Relaxed structures: Fd-3m YNi2(110) on Im-3m V(110)

2 cells of YNi2(110) on 11 of V(110), with [1-10] along [1-13]; the film is strained by −1.6% and −1.6% in the plane and +1.5% along its normal. The learned potential PET-MAD placed the film on the substrate, for up to three pairs of terminations. DFT then relaxed up to 6 Å on each side of the interface, with the rest of the substrate held and the rest of the film rigid, and the same atoms of each slab alone.

The interface (40 Ni, 66 V and 20 Y atoms), relaxed in r2SCAN+rVV10:
126
Lattice="0.8599 4.8645 0 -13.7589 2.4322 0 0 0 38.4" pbc="T T F"
V -4.297 1.204 7.48
V -1.717 1.204 7.48
V -12.896 3.636 7.48
V -10.317 3.636 7.48
V -7.737 3.636 7.48
V -5.157 3.636 7.48
V -2.577 3.636 7.48
V 0.003 3.636 7.48
V -11.177 6.069 7.48
V -8.597 6.069 7.48
V -6.017 6.069 7.48
V -11.178 2.423 9.445
V -8.599 2.423 9.445
V -6.019 2.423 9.445
V -3.439 2.423 9.445
V -0.859 2.423 9.445
V -12.038 4.855 9.445
V -9.459 4.855 9.445
V -6.879 4.855 9.445
V -4.299 4.855 9.445
V -1.719 4.855 9.445
V -12.898 7.288 9.445
V -4.3 1.214 11.58
V -1.721 1.214 11.58
V -12.9 3.647 11.58
V -10.32 3.647 11.58
V -7.74 3.647 11.58
V -5.16 3.647 11.58
V -2.58 3.647 11.58
V -0.001 3.647 11.58
V -11.18 6.079 11.58
V -8.6 6.079 11.58
V -6.02 6.079 11.58
V -0.844 2.392 13.643
V -12.03 4.841 13.649
V -9.464 4.921 13.646
V -12.867 7.249 13.648
V -6.004 2.432 13.689
V -3.434 2.432 13.687
V -11.166 2.465 13.652
V -8.596 2.471 13.65
V -1.726 4.843 13.663
V -6.857 4.889 13.667
V -4.295 4.862 13.687
V -1.709 1.118 15.741
V -0.006 3.514 15.709
V -8.536 6.234 15.711
V -4.309 1.175 15.801
V -6.833 1.293 15.771
V -12.849 3.588 15.769
V -2.589 3.571 15.765
V -10.312 3.732 15.77
V -5.109 3.687 15.801
V -7.704 3.754 15.755
V -11.154 6.096 15.781
V -1.689 4.679 17.717
V -9.412 5.154 17.663
V -12.913 7.062 17.672
V -0.881 2.209 17.789
V -3.453 2.294 17.811
V -5.936 2.563 17.793
V -8.476 2.677 17.789
V -6.86 5.047 17.757
V -11.163 2.576 18.009
V -11.982 4.768 17.987
V -4.255 4.847 18.066
Ni -6.647 1.291 19.611
Ni -13.35 3.112 19.612
Ni -2.631 3.543 19.606
Ni -9.631 4.165 19.605
Ni -4.631 2.417 20.378
Ni -11.076 6.071 20.373
Y -2.321 0.99 20.492
Y -9.284 1.693 20.531
Y -6.927 3.842 20.523
Y 0.022 3.144 20.55
Ni -4.201 4.853 20.735
Ni -11.488 3.639 20.772
Ni -6.578 1.464 22.009
Ni -13.432 2.785 22.007
Ni -2.664 3.375 22.001
Ni -9.562 4.501 22.01
Y -3.935 1.055 23.162
Ni -1.177 1.836 23.211
Y -10.822 2.263 23.175
Ni -8.057 3.011 23.216
Y -5.292 3.786 23.172
Ni -0.743 4.269 23.215
Y -12.166 5.021 23.179
Ni -7.631 5.443 23.22
Ni -6.546 1.502 24.495
Ni -13.43 2.737 24.495
Ni -2.685 3.344 24.493
Ni -9.561 4.545 24.497
Y -2.267 0.756 25.749
Y -9.147 1.972 25.749
Ni -4.616 2.424 25.749
Y -0.089 2.879 25.75
Ni -11.496 3.64 25.749
Y -6.968 4.095 25.75
Ni -4.186 4.854 25.749
Ni -11.066 6.07 25.749
Ni -6.572 1.516 27.01
Ni -13.452 2.732 27.01
Ni -2.66 3.332 27.009
Ni -9.54 4.549 27.009
Y -3.934 1.049 28.231
Y -10.813 2.265 28.231
Y -5.299 3.799 28.229
Y -12.179 5.015 28.229
Ni -1.176 1.816 28.352
Ni -8.056 3.032 28.352
Ni -0.749 4.248 28.352
Ni -7.628 5.464 28.352
Ni -6.659 1.53 29.612
Ni -13.539 2.746 29.612
Ni -2.575 3.316 29.615
Ni -9.454 4.532 29.615
Ni -4.617 2.421 30.528
Ni -11.497 3.638 30.528
Ni -4.186 4.853 30.527
Ni -11.065 6.069 30.527
Y -2.485 0.794 30.96
Y -9.365 2.011 30.96
Y 0.13 2.841 30.958
Y -6.749 4.058 30.958

The strained slab of Fd-3m YNi2(110) alone (40 Ni and 20 Y atoms), relaxed in r2SCAN+rVV10:
60
Lattice="0.8599 4.8645 0 -13.7589 2.4322 0 0 0 25.6" pbc="T T F"
Ni -6.485 1.506 7.121
Ni -13.364 2.722 7.12
Ni -2.698 3.345 7.12
Ni -9.578 4.561 7.12
Y -2.369 0.779 7.856
Y -9.25 1.995 7.853
Y 0.068 2.856 7.852
Y -6.813 4.072 7.855
Ni -4.591 2.426 8.319
Ni -11.471 3.642 8.319
Ni -4.161 4.858 8.319
Ni -11.041 6.074 8.319
Ni -6.571 1.522 9.44
Ni -13.451 2.738 9.44
Ni -2.611 3.33 9.44
Ni -9.491 4.546 9.439
Y -3.885 1.047 10.676
Ni -1.152 1.818 10.653
Y -10.764 2.263 10.675
Ni -8.031 3.034 10.652
Y -5.298 3.804 10.677
Ni -0.722 4.25 10.653
Y -12.178 5.021 10.676
Ni -7.601 5.466 10.653
Ni -6.536 1.515 11.951
Ni -13.415 2.732 11.951
Ni -2.647 3.336 11.95
Ni -9.527 4.552 11.95
Y -2.242 0.757 13.224
Y -9.122 1.974 13.224
Ni -4.591 2.425 13.224
Y -0.064 2.881 13.224
Ni -11.471 3.642 13.224
Y -6.944 4.097 13.224
Ni -4.161 4.856 13.223
Ni -11.041 6.072 13.223
Ni -6.547 1.518 14.484
Ni -13.427 2.734 14.484
Ni -2.635 3.334 14.483
Ni -9.515 4.55 14.483
Y -3.909 1.05 15.705
Y -10.789 2.266 15.705
Y -5.274 3.8 15.703
Y -12.154 5.016 15.703
Ni -1.151 1.817 15.826
Ni -8.031 3.033 15.826
Ni -0.724 4.249 15.826
Ni -7.603 5.465 15.826
Ni -6.634 1.531 17.086
Ni -13.514 2.747 17.086
Ni -2.55 3.317 17.089
Ni -9.429 4.534 17.089
Ni -4.592 2.423 18.002
Ni -11.472 3.639 18.002
Ni -4.161 4.854 18.001
Ni -11.04 6.07 18.001
Y -2.46 0.796 18.435
Y -9.34 2.012 18.435
Y 0.155 2.843 18.432
Y -6.724 4.059 18.432

The interface (40 Ni, 66 V and 20 Y atoms), relaxed in r2SCAN+rVV10:
126
Lattice="0.8599 4.8645 0 -13.7589 2.4322 0 0 0 38.4" pbc="T T F"
V -4.297 1.204 7.199
V -1.717 1.204 7.199
V -12.896 3.636 7.199
V -10.317 3.636 7.199
V -7.737 3.636 7.199
V -5.157 3.636 7.199
V -2.577 3.636 7.199
V 0.003 3.636 7.199
V -11.177 6.069 7.199
V -8.597 6.069 7.199
V -6.017 6.069 7.199
V -11.178 2.423 9.165
V -8.599 2.423 9.165
V -6.019 2.423 9.165
V -3.439 2.423 9.165
V -0.859 2.423 9.165
V -12.038 4.855 9.165
V -9.459 4.855 9.165
V -6.879 4.855 9.165
V -4.299 4.855 9.165
V -1.719 4.855 9.165
V -12.898 7.288 9.165
V -4.3 1.214 11.299
V -1.721 1.214 11.299
V -12.9 3.647 11.299
V -10.32 3.647 11.299
V -7.74 3.647 11.299
V -5.16 3.647 11.299
V -2.58 3.647 11.299
V -0.001 3.647 11.299
V -11.18 6.079 11.299
V -8.6 6.079 11.299
V -6.02 6.079 11.299
V -1.682 4.835 13.35
V -3.435 2.432 13.352
V -0.804 2.383 13.355
V -11.183 2.476 13.383
V -8.6 2.477 13.366
V -6.04 2.458 13.416
V -12.01 4.861 13.408
V -9.465 4.906 13.364
V -6.884 4.89 13.4
V -4.302 4.891 13.398
V -12.872 7.254 13.394
V -1.687 1.1 15.421
V -4.34 1.188 15.42
V -2.575 3.56 15.391
V -8.545 6.229 15.436
V -6.838 1.348 15.535
V 0.047 3.546 15.497
V -12.853 3.583 15.544
V -10.312 3.746 15.479
V -5.153 3.739 15.52
V -7.675 3.807 15.477
V -11.182 6.101 15.547
V -3.48 2.195 17.317
V -0.924 2.206 17.38
V -8.569 2.704 17.442
V -1.735 4.565 17.38
V -9.253 5.112 17.4
V -11.274 2.455 17.607
V -5.87 2.706 17.681
V -12.056 4.847 17.706
V -4.289 4.971 17.669
V -6.692 5.287 17.692
V 0.83 4.754 17.788
Ni -3.127 3.338 19.174
Ni -10.16 4.035 19.167
Ni -5.264 1.969 19.909
Ni -12.251 3.33 19.963
Ni -4.946 4.498 20.033
Ni -11.641 5.814 19.973
Y -2.851 0.708 20.08
Y -0.49 2.782 20.078
Y -7.493 3.598 20.122
Y -8.972 6.392 20.174
Ni 0.582 4.904 21.43
Ni -6.317 5.981 21.439
Ni -3.373 3.063 21.493
Ni -10.264 4.202 21.505
Ni -1.829 1.532 22.674
Ni -8.718 2.683 22.684
Y -5.935 3.438 22.71
Ni -1.401 3.959 22.668
Y -12.819 4.705 22.688
Ni -8.292 5.107 22.69
Y -3.743 5.569 22.654
Y -10.648 6.827 22.689
Ni -3.338 3.014 23.975
Ni -10.223 4.226 23.978
Ni 0.52 4.851 23.953
Ni -6.356 6.038 23.954
Ni -5.281 2.101 25.235
Y -0.754 2.557 25.235
Ni -12.161 3.317 25.235
Y -7.633 3.773 25.235
Ni -4.851 4.532 25.234
Y -2.072 5.298 25.235
Ni -11.73 5.748 25.234
Y -8.952 6.514 25.235
Ni -3.332 3.011 26.471
Ni -10.212 4.227 26.471
Ni 0.516 4.84 26.5
Ni -6.364 6.056 26.5
Y -3.73 5.59 27.742
Y -10.609 6.806 27.742
Ni -1.833 1.491 27.807
Ni -8.713 2.707 27.807
Y -5.976 3.479 27.752
Ni -1.404 3.925 27.808
Y -12.856 4.695 27.752
Ni -8.284 5.141 27.808
Ni -3.294 3.004 28.959
Ni -10.174 4.22 28.959
Ni 0.41 4.858 29.105
Ni -6.469 6.074 29.105
Ni -5.293 2.094 30.069
Ni -12.172 3.31 30.069
Ni -4.857 4.543 30.069
Ni -11.737 5.759 30.069
Y -0.562 2.523 30.541
Y -7.441 3.74 30.541
Y -2.261 5.331 30.571
Y -9.141 6.547 30.571
Ni -3.349 3.013 31.247
Ni -10.229 4.229 31.247

The strained slab of Fd-3m YNi2(110) alone (40 Ni and 20 Y atoms), relaxed in r2SCAN+rVV10:
60
Lattice="0.8599 4.8645 0 -13.7589 2.4322 0 0 0 25.6" pbc="T T F"
Ni -3.312 3.041 6.749
Ni -10.192 4.257 6.747
Y -0.543 2.552 7.465
Y -7.425 3.768 7.467
Y -2.217 5.356 7.513
Y -9.099 6.572 7.508
Ni -5.262 2.127 7.951
Ni -12.142 3.343 7.951
Ni -4.83 4.569 7.951
Ni -11.71 5.786 7.951
Ni 0.443 4.886 8.919
Ni -6.436 6.102 8.918
Ni -3.284 3.037 9.047
Ni -10.164 4.253 9.046
Ni -1.818 1.522 10.211
Ni -8.698 2.738 10.21
Ni -1.388 3.958 10.211
Ni -8.267 5.174 10.21
Y -5.969 3.511 10.261
Y -12.848 4.728 10.261
Y -3.711 5.62 10.295
Y -10.589 6.836 10.294
Ni -3.304 3.041 11.536
Ni -10.183 4.257 11.536
Ni 0.535 4.87 11.519
Ni -6.345 6.086 11.519
Ni -5.255 2.131 12.806
Y -0.728 2.587 12.806
Ni -12.135 3.348 12.806
Y -7.607 3.803 12.806
Ni -4.825 4.562 12.806
Y -2.046 5.328 12.806
Ni -11.704 5.778 12.806
Y -8.926 6.544 12.806
Ni -3.306 3.041 14.043
Ni -10.186 4.257 14.043
Ni 0.542 4.87 14.071
Ni -6.338 6.086 14.071
Y -5.95 3.509 15.323
Y -12.83 4.725 15.323
Y -3.704 5.62 15.313
Y -10.583 6.836 15.313
Ni -1.807 1.521 15.379
Ni -8.687 2.737 15.379
Ni -1.378 3.955 15.379
Ni -8.258 5.171 15.379
Ni -3.268 3.034 16.53
Ni -10.148 4.25 16.53
Ni 0.436 4.888 16.677
Ni -6.443 6.104 16.677
Ni -5.267 2.124 17.641
Ni -12.146 3.34 17.641
Ni -4.831 4.573 17.641
Ni -11.711 5.789 17.641
Y -0.536 2.554 18.113
Y -7.415 3.77 18.113
Y -2.235 5.361 18.142
Y -9.115 6.577 18.142
Ni -3.323 3.043 18.818
Ni -10.203 4.26 18.818

The interface (40 Ni, 66 V and 20 Y atoms), relaxed in r2SCAN+rVV10:
126
Lattice="0.8599 4.8645 0 -13.7589 2.4322 0 0 0 38.4" pbc="T T F"
V -4.297 1.204 7.325
V -1.717 1.204 7.325
V -12.896 3.636 7.325
V -10.317 3.636 7.325
V -7.737 3.636 7.325
V -5.157 3.636 7.325
V -2.577 3.636 7.325
V 0.003 3.636 7.325
V -11.177 6.069 7.325
V -8.597 6.069 7.325
V -6.017 6.069 7.325
V -11.178 2.423 9.29
V -8.599 2.423 9.29
V -6.019 2.423 9.29
V -3.439 2.423 9.29
V -0.859 2.423 9.29
V -12.038 4.855 9.29
V -9.459 4.855 9.29
V -6.879 4.855 9.29
V -4.299 4.855 9.29
V -1.719 4.855 9.29
V -12.898 7.288 9.29
V -4.3 1.214 11.425
V -1.721 1.214 11.425
V -12.9 3.647 11.425
V -10.32 3.647 11.425
V -7.74 3.647 11.425
V -5.16 3.647 11.425
V -2.58 3.647 11.425
V -0.001 3.647 11.425
V -11.18 6.079 11.425
V -8.6 6.079 11.425
V -6.02 6.079 11.425
V -0.016 0.029 13.512
V -8.584 2.421 13.478
V -5.984 2.382 13.538
V -3.42 2.424 13.514
V -0.877 2.444 13.514
V -11.209 2.489 13.49
V -6.849 4.811 13.492
V -4.282 4.839 13.512
V -12.073 4.916 13.536
V -9.475 4.879 13.478
V -1.718 4.867 13.484
V -10.356 3.71 15.55
V -8.596 6.091 15.484
V -4.315 1.135 15.649
V -1.696 1.281 15.619
V -5.166 3.535 15.636
V -7.697 3.603 15.551
V -2.597 3.592 15.618
V -12.885 3.771 15.636
V -5.99 5.96 15.631
V -11.201 6.213 15.628
V 0.021 3.738 15.651
V -8.649 2.401 17.357
V -9.39 4.938 17.356
V -1.719 4.868 17.503
V -6.081 2.234 17.726
V -13.606 2.67 17.706
V -4.443 4.639 17.705
V -11.963 5.077 17.724
V -3.494 2.196 17.811
V -0.795 2.681 17.808
V -11.181 2.61 17.852
V -6.862 4.709 17.856
Ni -5.483 3.235 19.819
Ni -12.566 4.082 19.818
Ni -5.056 5.686 19.854
Ni -12.13 6.495 19.853
Y -8.255 2.291 19.998
Y -9.796 5.016 19.999
Y -1.42 1.014 20.147
Y -2.869 3.869 20.149
Ni -11.045 2.697 21.198
Ni -7.005 4.618 21.198
Ni -4.118 1.616 21.297
Ni -0.17 3.269 21.296
Ni -9.025 3.659 22.464
Ni -8.594 6.091 22.482
Y -6.672 2.052 22.551
Ni -2.144 2.443 22.569
Y -13.527 3.142 22.596
Y -4.522 4.178 22.596
Ni -1.714 4.875 22.557
Y -11.378 5.268 22.551
Ni -4.074 1.542 23.811
Ni -10.942 2.73 23.783
Ni -0.215 3.345 23.813
Ni -7.106 4.589 23.784
Y -1.487 1.074 25.085
Y -8.366 2.29 25.085
Ni -5.584 3.049 25.084
Y -2.805 3.816 25.085
Ni -12.463 4.265 25.084
Y -9.684 5.032 25.085
Ni -5.154 5.483 25.085
Ni -12.034 6.699 25.085
Ni -4.076 1.531 26.33
Ni -10.955 2.747 26.33
Ni -0.213 3.357 26.331
Ni -7.092 4.573 26.331
Y -6.715 1.999 27.624
Ni -2.145 2.443 27.625
Y -13.595 3.215 27.624
Ni -9.025 3.659 27.625
Y -4.454 4.106 27.625
Ni -1.715 4.875 27.626
Y -11.334 5.323 27.625
Ni -8.594 6.091 27.626
Ni -4.011 1.52 28.83
Ni -10.89 2.736 28.83
Ni -0.279 3.368 28.831
Ni -7.159 4.584 28.831
Ni -5.584 3.051 29.953
Ni -12.464 4.267 29.953
Ni -5.156 5.484 29.953
Ni -12.035 6.701 29.953
Y -1.34 1.048 30.505
Y -8.219 2.264 30.505
Y -2.948 3.84 30.503
Y -9.827 5.056 30.503
Ni -4.143 1.541 31.139
Ni -11.022 2.757 31.139
Ni -0.148 3.343 31.142
Ni -7.027 4.559 31.142

The strained slab of Fd-3m YNi2(110) alone (40 Ni and 20 Y atoms), relaxed in r2SCAN+rVV10:
60
Lattice="0.8599 4.8645 0 -13.7589 2.4322 0 0 0 25.6" pbc="T T F"
Y -1.27 1.038 7.148
Y -8.149 2.254 7.148
Y -3.029 3.857 7.145
Y -9.908 5.073 7.145
Ni -5.588 3.053 7.58
Ni -12.468 4.269 7.58
Ni -5.158 5.486 7.58
Ni -12.038 6.702 7.58
Ni -3.986 1.517 8.496
Ni -10.866 2.733 8.496
Ni -0.309 3.375 8.497
Ni -7.189 4.591 8.497
Ni -2.148 2.446 9.751
Ni -9.027 3.662 9.751
Ni -1.718 4.878 9.751
Ni -8.597 6.094 9.751
Y -6.705 1.997 9.88
Y -13.584 3.213 9.88
Y -4.47 4.11 9.878
Y -11.35 5.327 9.878
Ni -4.054 1.529 11.089
Ni -10.933 2.745 11.089
Ni -0.242 3.363 11.09
Ni -7.121 4.58 11.09
Y -1.49 1.077 12.379
Y -8.369 2.293 12.379
Ni -5.587 3.052 12.378
Y -2.808 3.819 12.379
Ni -12.466 4.269 12.378
Y -9.688 5.035 12.379
Ni -5.157 5.487 12.379
Ni -12.037 6.703 12.379
Ni -4.079 1.534 13.624
Ni -10.959 2.75 13.624
Ni -0.216 3.36 13.625
Ni -7.096 4.576 13.625
Y -6.718 2.002 14.919
Ni -2.149 2.446 14.919
Y -13.598 3.218 14.919
Ni -9.028 3.663 14.919
Y -4.457 4.11 14.919
Ni -1.718 4.879 14.92
Y -11.337 5.326 14.919
Ni -8.597 6.095 14.92
Ni -4.014 1.523 16.124
Ni -10.893 2.739 16.124
Ni -0.283 3.371 16.125
Ni -7.162 4.587 16.125
Ni -5.587 3.054 17.247
Ni -12.467 4.271 17.247
Ni -5.159 5.488 17.247
Ni -12.039 6.704 17.247
Y -1.343 1.051 17.799
Y -8.222 2.267 17.799
Y -2.951 3.843 17.797
Y -9.83 5.059 17.797
Ni -4.146 1.545 18.433
Ni -11.025 2.761 18.433
Ni -0.151 3.346 18.436
Ni -7.03 4.562 18.436
